Relaxed structures from a DFT study of Ti substituting for Al at the Σ3 (112)[1-10] symmetric tilt grain boundary in CsCl-type IrAl

They can include metastable forms and reference structures, such as a clean host or a free molecule. Learned potentials proposed many of the starting structures, and made any amorphous part.

A slab (Al79Ir80Ti), relaxed in r2SCAN with the first 24 atoms held:
160
Lattice="8.4672 5.1851 0 -8.4672 5.1851 0 0 0 36.31" pbc="T T F"
Al -0.002 0.932 17.431
Ir -4.236 3.514 17.407
Ir -0.002 3.514 17.407
Ir 4.231 3.514 17.407
Al -4.236 6.117 17.431
Al -0.002 6.117 17.431
Al 4.231 6.117 17.431
Ir -0.002 8.699 17.407
Ir -2.119 1.817 18.763
Ir 2.114 1.817 18.763
Al -6.353 4.407 18.77
Al -2.119 4.407 18.77
Al 2.114 4.407 18.77
Al 6.348 4.407 18.77
Ir -2.119 7.002 18.763
Ir 2.114 7.002 18.763
Al -0.002 0.924 20.101
Ir -4.236 3.503 20.126
Ir -0.002 3.503 20.126
Ir 4.231 3.503 20.126
Al -4.236 6.109 20.101
Al -0.002 6.109 20.101
Al 4.231 6.109 20.101
Ir -0.002 8.688 20.126
Ti -2.119 5.878 6.43
Al -6.355 5.944 6.493
Al 2.117 5.945 6.495
Al 6.348 5.956 6.477
Ir -2.122 8.563 6.62
Ir -2.117 3.341 6.678
Ir 2.15 3.34 6.653
Ir 2.079 8.528 6.653
Al -4.263 4.261 7.499
Al 0.025 4.262 7.502
Al 4.239 4.296 7.513
Al -0.014 9.48 7.51
Ir -4.19 6.814 7.625
Ir -0.049 6.813 7.626
Ir 0.002 1.645 7.677
Ir 4.226 6.83 7.677
Al 2.109 2.573 8.927
Ir -2.121 5.172 8.929
Al -2.121 7.769 8.903
Al 2.116 7.757 8.927
Al -2.12 2.559 8.951
Ir -6.343 5.17 8.957
Ir 2.1 5.171 8.958
Ir 6.347 5.178 8.969
Al 0 0.876 10.073
Ir 4.226 3.475 10.145
Al -4.233 6.067 10.061
Al -0.009 6.067 10.062
Al 4.227 6.061 10.073
Ir -0.001 8.659 10.145
Ir -4.23 3.48 10.156
Ir -0.012 3.48 10.157
Al -6.355 4.333 11.348
Al 2.114 4.333 11.349
Al 6.347 4.333 11.348
Ir -2.121 1.74 11.385
Ir 2.112 1.737 11.367
Al -2.12 4.333 11.359
Ir -2.121 6.919 11.36
Ir 2.112 6.923 11.367
Al 4.231 2.622 12.549
Al -0.005 7.806 12.549
Ir -0.004 0.032 12.587
Al -4.239 2.621 12.555
Al -0.002 2.621 12.556
Ir -4.239 5.218 12.585
Ir -0.004 5.218 12.585
Ir 4.229 5.217 12.587
Ir -2.121 3.49 13.803
Ir 2.113 3.487 13.795
Al -6.354 6.078 13.802
Al -2.12 6.079 13.8
Al 2.113 6.077 13.802
Al 6.347 6.076 13.808
Ir -2.12 8.671 13.794
Ir 2.113 8.672 13.795
Ir -0.003 1.772 15.001
Al -4.237 4.365 15.017
Al -0.003 4.364 15.017
Al 4.23 4.364 15.017
Ir -4.237 6.957 14.997
Ir -0.004 6.957 14.997
Ir 4.23 6.957 15
Al -0.004 9.549 15.017
Ir -6.353 5.231 16.247
Ir -2.12 5.233 16.249
Ir 2.114 5.231 16.247
Ir 6.348 5.231 16.248
Al -2.119 2.634 16.274
Al 2.115 2.633 16.271
Al -2.119 7.818 16.271
Al 2.114 7.818 16.271
Al -2.119 2.627 21.268
Al 2.114 2.627 21.269
Ir -6.353 5.228 21.278
Ir -2.119 5.228 21.278
Ir 2.114 5.228 21.278
Ir 6.348 5.228 21.278
Al -2.119 7.812 21.269
Al 2.114 7.812 21.269
Ir -0.004 1.754 22.534
Al -4.237 4.35 22.512
Al -0.004 4.35 22.512
Al 4.23 4.35 22.512
Ir -4.237 6.939 22.534
Ir -0.003 6.94 22.534
Ir 4.23 6.939 22.534
Al -0.004 9.535 22.512
Ir -2.121 3.487 23.723
Ir 2.112 3.487 23.723
Al -6.354 6.07 23.748
Al -2.12 6.07 23.748
Al 2.114 6.07 23.748
Al 6.347 6.07 23.748
Ir -2.121 8.672 23.723
Ir 2.112 8.672 23.723
Ir -0.004 0.002 24.945
Ir -4.238 5.187 24.944
Ir -0.004 5.187 24.944
Ir 4.229 5.187 24.945
Al -4.237 2.6 24.966
Al -0.004 2.6 24.966
Al 4.23 2.6 24.966
Al -0.003 7.785 24.966
Ir -2.121 1.742 26.157
Ir 2.112 1.742 26.157
Al -6.354 4.329 26.24
Al -2.12 4.329 26.24
Al 2.113 4.329 26.24
Al 6.347 4.329 26.24
Ir -2.121 6.927 26.157
Ir 2.112 6.927 26.157
Al -0.003 0.839 27.389
Ir -4.237 3.436 27.351
Ir -0.004 3.436 27.351
Ir 4.23 3.436 27.351
Al -4.236 6.024 27.388
Al -0.003 6.024 27.388
Al 4.231 6.024 27.389
Ir -0.004 8.621 27.351
Ir -6.35 5.107 28.639
Ir -2.117 5.107 28.639
Ir 2.117 5.107 28.639
Ir 6.351 5.107 28.639
Al -2.119 2.564 28.804
Al 2.114 2.564 28.804
Al -2.119 7.749 28.804
Al 2.114 7.749 28.804
Ir -0.001 1.634 29.66
Ir -4.234 6.819 29.66
Ir -0.001 6.819 29.66
Ir 4.233 6.819 29.66
Al -4.233 4.23 29.813
Al 0.001 4.23 29.813
Al 4.234 4.23 29.813
Al 0.001 9.415 29.813
